Relaxed structures from a DFT study of CNH2 adsorbed on Si-terminated tetragonal WSi2(112)

They can include metastable forms and reference structures, such as a clean host or a free molecule. Learned potentials proposed many of the starting structures, and made any amorphous part.

A slab (CH2NSi60W24), relaxed in rev-vdW-DF2 with the first 48 atoms held:
88
Lattice="12.8777 0 0 -3.2607 9.6582 0 0 0 25" pbc="T T F"
Si 3.079 3.092 6
Si 9.518 3.092 6
Si -0.154 6.311 6
Si 6.285 6.311 6
Si 3.051 9.531 6
Si 9.49 9.531 6
Si 5.51 2.3 6.67
Si 11.949 2.3 6.67
Si 2.276 5.519 6.67
Si 8.715 5.519 6.67
Si -0.957 8.739 6.67
Si 5.482 8.739 6.67
W 1.479 1.485 7.322
W 7.918 1.485 7.322
W 4.685 4.705 7.322
W 11.124 4.705 7.322
W 1.451 7.924 7.322
W 7.89 7.924 7.322
Si 3.887 0.671 7.973
Si 10.326 0.671 7.973
Si 0.654 3.89 7.973
Si 7.093 3.89 7.973
Si 3.86 7.109 7.973
Si 10.299 7.109 7.973
Si 3.085 3.098 8.643
Si 9.524 3.098 8.643
Si -0.148 6.317 8.643
Si 6.29 6.317 8.643
Si 3.057 9.537 8.643
Si 9.496 9.537 8.643
W 5.493 2.283 9.294
W 11.932 2.283 9.294
W 2.26 5.503 9.294
W 8.699 5.503 9.294
W -0.973 8.722 9.294
W 5.465 8.722 9.294
Si 1.462 1.468 9.946
Si 7.901 1.468 9.946
Si 4.668 4.688 9.946
Si 11.107 4.688 9.946
Si 1.435 7.907 9.946
Si 7.874 7.907 9.946
Si 3.893 0.676 10.616
Si 10.332 0.676 10.616
Si 0.66 3.896 10.616
Si 7.099 3.896 10.616
Si 3.866 7.115 10.616
Si 10.304 7.115 10.616
W 3.092 3.093 11.309
W 9.513 3.086 11.268
W -0.161 6.311 11.266
W 6.279 6.31 11.276
W 3.053 9.525 11.287
W 9.488 9.533 11.273
Si 5.499 2.291 11.938
Si 11.944 2.292 11.885
Si 2.268 5.52 11.89
Si 8.709 5.522 11.879
Si -0.972 8.733 11.873
Si 5.48 8.726 11.883
Si 7.927 1.463 12.662
Si 4.703 4.721 12.71
Si 1.419 7.927 12.719
Si 1.432 1.466 12.759
Si 11.076 4.678 12.755
Si 7.865 7.901 12.771
W 3.911 0.69 13.208
W 10.349 0.704 13.185
W 0.662 3.932 13.18
W 7.132 3.916 13.176
W 3.88 7.145 13.188
W 10.326 7.132 13.176
Si 9.47 3.073 13.886
Si 2.97 3.201 13.861
Si -0.197 6.32 13.866
Si 6.273 6.297 13.894
Si 3.034 9.525 13.921
Si 9.461 9.54 13.889
Si 11.866 2.485 14.411
Si 8.74 5.58 14.392
Si 2.129 5.775 14.416
Si -0.989 8.801 14.37
Si 5.528 8.781 14.393
Si 5.794 2.215 14.49
C 3.993 2.115 15.007
N 3.569 1.801 16.317
H 2.56 1.682 16.432
H 3.963 2.385 17.055

A slab (CH2NSi60W24), relaxed in rev-vdW-DF2 with the first 48 atoms held:
88
Lattice="12.8777 0 0 -3.2607 9.6582 0 0 0 25" pbc="T T F"
Si 3.079 3.092 6
Si 9.518 3.092 6
Si -0.154 6.311 6
Si 6.285 6.311 6
Si 3.051 9.531 6
Si 9.49 9.531 6
Si 5.51 2.3 6.67
Si 11.949 2.3 6.67
Si 2.276 5.519 6.67
Si 8.715 5.519 6.67
Si -0.957 8.739 6.67
Si 5.482 8.739 6.67
W 1.479 1.485 7.322
W 7.918 1.485 7.322
W 4.685 4.705 7.322
W 11.124 4.705 7.322
W 1.451 7.924 7.322
W 7.89 7.924 7.322
Si 3.887 0.671 7.973
Si 10.326 0.671 7.973
Si 0.654 3.89 7.973
Si 7.093 3.89 7.973
Si 3.86 7.109 7.973
Si 10.299 7.109 7.973
Si 3.085 3.098 8.643
Si 9.524 3.098 8.643
Si -0.148 6.317 8.643
Si 6.29 6.317 8.643
Si 3.057 9.537 8.643
Si 9.496 9.537 8.643
W 5.493 2.283 9.294
W 11.932 2.283 9.294
W 2.26 5.503 9.294
W 8.699 5.503 9.294
W -0.973 8.722 9.294
W 5.465 8.722 9.294
Si 1.462 1.468 9.946
Si 7.901 1.468 9.946
Si 4.668 4.688 9.946
Si 11.107 4.688 9.946
Si 1.435 7.907 9.946
Si 7.874 7.907 9.946
Si 3.893 0.676 10.616
Si 10.332 0.676 10.616
Si 0.66 3.896 10.616
Si 7.099 3.896 10.616
Si 3.866 7.115 10.616
Si 10.304 7.115 10.616
W 3.074 3.085 11.266
W 9.533 3.096 11.322
W -0.16 6.311 11.277
W 6.277 6.311 11.266
W 3.047 9.532 11.272
W 9.495 9.525 11.289
Si 5.506 2.29 11.884
Si 11.938 2.29 11.931
Si 2.272 5.522 11.877
Si 8.705 5.523 11.888
Si -0.958 8.725 11.883
Si 5.467 8.735 11.877
Si 1.492 1.466 12.663
Si 11.142 4.726 12.705
Si 7.854 7.924 12.716
Si 7.873 1.46 12.762
Si 4.635 4.679 12.758
Si 1.426 7.901 12.771
W 3.912 0.703 13.185
W 10.347 0.68 13.186
W 0.698 3.918 13.172
W 7.098 3.934 13.181
W 3.887 7.133 13.176
W 10.319 7.146 13.19
Si 3.034 3.076 13.885
Si 9.387 3.202 13.869
Si -0.17 6.296 13.898
Si 6.24 6.326 13.867
Si 3.023 9.54 13.889
Si 9.464 9.525 13.918
Si 5.425 2.482 14.408
Si 2.288 5.597 14.389
Si 8.566 5.775 14.41
Si -0.919 8.793 14.39
Si 5.448 8.808 14.385
Si -0.662 2.222 14.455
C 10.432 2.228 15.036
N 10.034 1.998 16.351
H 9.057 1.747 16.496
H 10.668 1.454 16.933

A slab (CH2NSi60W24), relaxed in rev-vdW-DF2 with the first 48 atoms held:
88
Lattice="12.8777 0 0 -3.2607 9.6582 0 0 0 25" pbc="T T F"
Si 3.079 3.092 6
Si 9.518 3.092 6
Si -0.154 6.311 6
Si 6.285 6.311 6
Si 3.051 9.531 6
Si 9.49 9.531 6
Si 5.51 2.3 6.67
Si 11.949 2.3 6.67
Si 2.276 5.519 6.67
Si 8.715 5.519 6.67
Si -0.957 8.739 6.67
Si 5.482 8.739 6.67
W 1.479 1.485 7.322
W 7.918 1.485 7.322
W 4.685 4.705 7.322
W 11.124 4.705 7.322
W 1.451 7.924 7.322
W 7.89 7.924 7.322
Si 3.887 0.671 7.973
Si 10.326 0.671 7.973
Si 0.654 3.89 7.973
Si 7.093 3.89 7.973
Si 3.86 7.109 7.973
Si 10.299 7.109 7.973
Si 3.085 3.098 8.643
Si 9.524 3.098 8.643
Si -0.148 6.317 8.643
Si 6.29 6.317 8.643
Si 3.057 9.537 8.643
Si 9.496 9.537 8.643
W 5.493 2.283 9.294
W 11.932 2.283 9.294
W 2.26 5.503 9.294
W 8.699 5.503 9.294
W -0.973 8.722 9.294
W 5.465 8.722 9.294
Si 1.462 1.468 9.946
Si 7.901 1.468 9.946
Si 4.668 4.688 9.946
Si 11.107 4.688 9.946
Si 1.435 7.907 9.946
Si 7.874 7.907 9.946
Si 3.893 0.676 10.616
Si 10.332 0.676 10.616
Si 0.66 3.896 10.616
Si 7.099 3.896 10.616
Si 3.866 7.115 10.616
Si 10.304 7.115 10.616
W 3.094 3.096 11.322
W 9.513 3.085 11.266
W -0.161 6.311 11.266
W 6.279 6.311 11.276
W 3.056 9.525 11.288
W 9.486 9.532 11.272
Si 5.499 2.29 11.932
Si 11.943 2.291 11.884
Si 2.266 5.522 11.889
Si 8.71 5.523 11.876
Si -0.972 8.735 11.877
Si 5.481 8.725 11.884
Si 7.931 1.465 12.664
Si 4.705 4.727 12.704
Si 1.415 7.923 12.716
Si 1.434 1.46 12.76
Si 11.075 4.679 12.757
Si 7.865 7.901 12.773
W 3.908 0.68 13.187
W 10.35 0.704 13.185
W 0.658 3.934 13.181
W 7.137 3.918 13.172
W 3.879 7.145 13.19
W 10.326 7.133 13.176
Si 9.477 3.075 13.884
Si 2.948 3.199 13.869
Si -0.197 6.324 13.866
Si 6.273 6.294 13.898
Si 3.026 9.525 13.918
Si 9.466 9.539 13.888
Si 11.879 2.463 14.41
Si 8.742 5.579 14.388
Si 2.131 5.77 14.411
Si -0.981 8.798 14.382
Si 5.525 8.785 14.392
Si 5.779 2.222 14.456
C 3.995 2.229 15.037
N 3.6 1.998 16.353
H 2.624 1.742 16.5
H 4.234 1.446 16.928

A slab (CH2NSi60W24), relaxed in rev-vdW-DF2 with the first 48 atoms held:
88
Lattice="12.8777 0 0 -3.2607 9.6582 0 0 0 25" pbc="T T F"
Si 3.079 3.092 6
Si 9.518 3.092 6
Si -0.154 6.311 6
Si 6.285 6.311 6
Si 3.051 9.531 6
Si 9.49 9.531 6
Si 5.51 2.3 6.67
Si 11.949 2.3 6.67
Si 2.276 5.519 6.67
Si 8.715 5.519 6.67
Si -0.957 8.739 6.67
Si 5.482 8.739 6.67
W 1.479 1.485 7.322
W 7.918 1.485 7.322
W 4.685 4.705 7.322
W 11.124 4.705 7.322
W 1.451 7.924 7.322
W 7.89 7.924 7.322
Si 3.887 0.671 7.973
Si 10.326 0.671 7.973
Si 0.654 3.89 7.973
Si 7.093 3.89 7.973
Si 3.86 7.109 7.973
Si 10.299 7.109 7.973
Si 3.085 3.098 8.643
Si 9.524 3.098 8.643
Si -0.148 6.317 8.643
Si 6.29 6.317 8.643
Si 3.057 9.537 8.643
Si 9.496 9.537 8.643
W 5.493 2.283 9.294
W 11.932 2.283 9.294
W 2.26 5.503 9.294
W 8.699 5.503 9.294
W -0.973 8.722 9.294
W 5.465 8.722 9.294
Si 1.462 1.468 9.946
Si 7.901 1.468 9.946
Si 4.668 4.688 9.946
Si 11.107 4.688 9.946
Si 1.435 7.907 9.946
Si 7.874 7.907 9.946
Si 3.893 0.676 10.616
Si 10.332 0.676 10.616
Si 0.66 3.896 10.616
Si 7.099 3.896 10.616
Si 3.866 7.115 10.616
Si 10.304 7.115 10.616
W 3.074 3.094 11.273
W 9.516 3.077 11.296
W -0.161 6.309 11.271
W 6.282 6.313 11.28
W 3.058 9.53 11.289
W 9.476 9.53 11.277
Si 5.508 2.296 11.885
Si 11.952 2.29 11.902
Si 2.271 5.513 11.876
Si 8.712 5.509 11.892
Si -0.966 8.742 11.886
Si 5.492 8.733 11.886
Si 7.871 1.469 12.74
Si 4.648 4.689 12.747
Si 11.096 4.709 12.745
Si 1.399 7.901 12.734
Si 7.867 7.902 12.74
Si 1.447 1.484 12.772
W 3.913 0.711 13.178
W 0.698 3.939 13.175
W 7.131 3.914 13.188
W 3.886 7.131 13.177
W 10.331 7.144 13.182
W 10.38 0.69 13.272
Si 3.021 3.106 13.894
Si 9.464 3.116 13.908
Si -0.199 6.329 13.89
Si 6.214 6.304 13.899
Si 2.903 9.537 13.896
Si 9.5 9.559 13.871
Si 5.369 2.585 14.396
Si 11.833 2.662 14.424
Si 2.179 5.751 14.378
Si 8.559 5.821 14.408
Si -1.021 8.935 14.414
Si 5.123 9.034 14.363
C 9.868 0.021 15.195
N 7.16 9.553 16.393
H 11.363 0.254 16.567
H 6.699 9.075 17.165

A slab (CH2NSi60W24), relaxed in rev-vdW-DF2 with the first 48 atoms held:
88
Lattice="12.8777 0 0 -3.2607 9.6582 0 0 0 25" pbc="T T F"
Si 3.079 3.092 6
Si 9.518 3.092 6
Si -0.154 6.311 6
Si 6.285 6.311 6
Si 3.051 9.531 6
Si 9.49 9.531 6
Si 5.51 2.3 6.67
Si 11.949 2.3 6.67
Si 2.276 5.519 6.67
Si 8.715 5.519 6.67
Si -0.957 8.739 6.67
Si 5.482 8.739 6.67
W 1.479 1.485 7.322
W 7.918 1.485 7.322
W 4.685 4.705 7.322
W 11.124 4.705 7.322
W 1.451 7.924 7.322
W 7.89 7.924 7.322
Si 3.887 0.671 7.973
Si 10.326 0.671 7.973
Si 0.654 3.89 7.973
Si 7.093 3.89 7.973
Si 3.86 7.109 7.973
Si 10.299 7.109 7.973
Si 3.085 3.098 8.643
Si 9.524 3.098 8.643
Si -0.148 6.317 8.643
Si 6.29 6.317 8.643
Si 3.057 9.537 8.643
Si 9.496 9.537 8.643
W 5.493 2.283 9.294
W 11.932 2.283 9.294
W 2.26 5.503 9.294
W 8.699 5.503 9.294
W -0.973 8.722 9.294
W 5.465 8.722 9.294
Si 1.462 1.468 9.946
Si 7.901 1.468 9.946
Si 4.668 4.688 9.946
Si 11.107 4.688 9.946
Si 1.435 7.907 9.946
Si 7.874 7.907 9.946
Si 3.893 0.676 10.616
Si 10.332 0.676 10.616
Si 0.66 3.896 10.616
Si 7.099 3.896 10.616
Si 3.866 7.115 10.616
Si 10.304 7.115 10.616
W 3.078 3.094 11.275
W 9.507 3.094 11.271
W -0.147 6.308 11.259
W 6.283 6.316 11.3
W 3.049 9.534 11.297
W 9.492 9.521 11.274
Si 5.487 2.308 11.888
Si 11.947 2.294 11.868
Si 8.716 5.518 11.889
Si -0.942 8.721 11.88
Si 5.468 8.722 11.923
Si 2.269 5.509 11.96
Si 7.898 1.501 12.637
Si 11.104 4.674 12.71
Si 7.894 7.939 12.723
Si 1.459 1.461 12.752
Si 4.651 4.705 12.795
Si 1.442 7.894 12.805
W 0.655 3.894 13.142
W 3.936 0.696 13.201
W 10.357 0.725 13.159
W 7.133 3.902 13.189
W 10.34 7.137 13.171
W 3.895 7.141 13.258
Si 3.036 3.142 13.887
Si 9.503 3.056 13.887
Si 6.514 6.233 13.889
Si -0.217 6.298 13.855
Si 3.044 9.511 13.922
Si 9.452 9.525 13.886
Si 5.483 2.405 14.4
Si 11.984 2.374 14.375
Si 8.971 5.407 14.424
Si -1.039 8.925 14.394
Si 5.428 9.167 14.524
Si 1.967 5.568 14.63
C 5.444 7.343 14.913
N 4.289 6.824 15.517
H 4.283 5.844 15.822
H 3.762 7.425 16.161
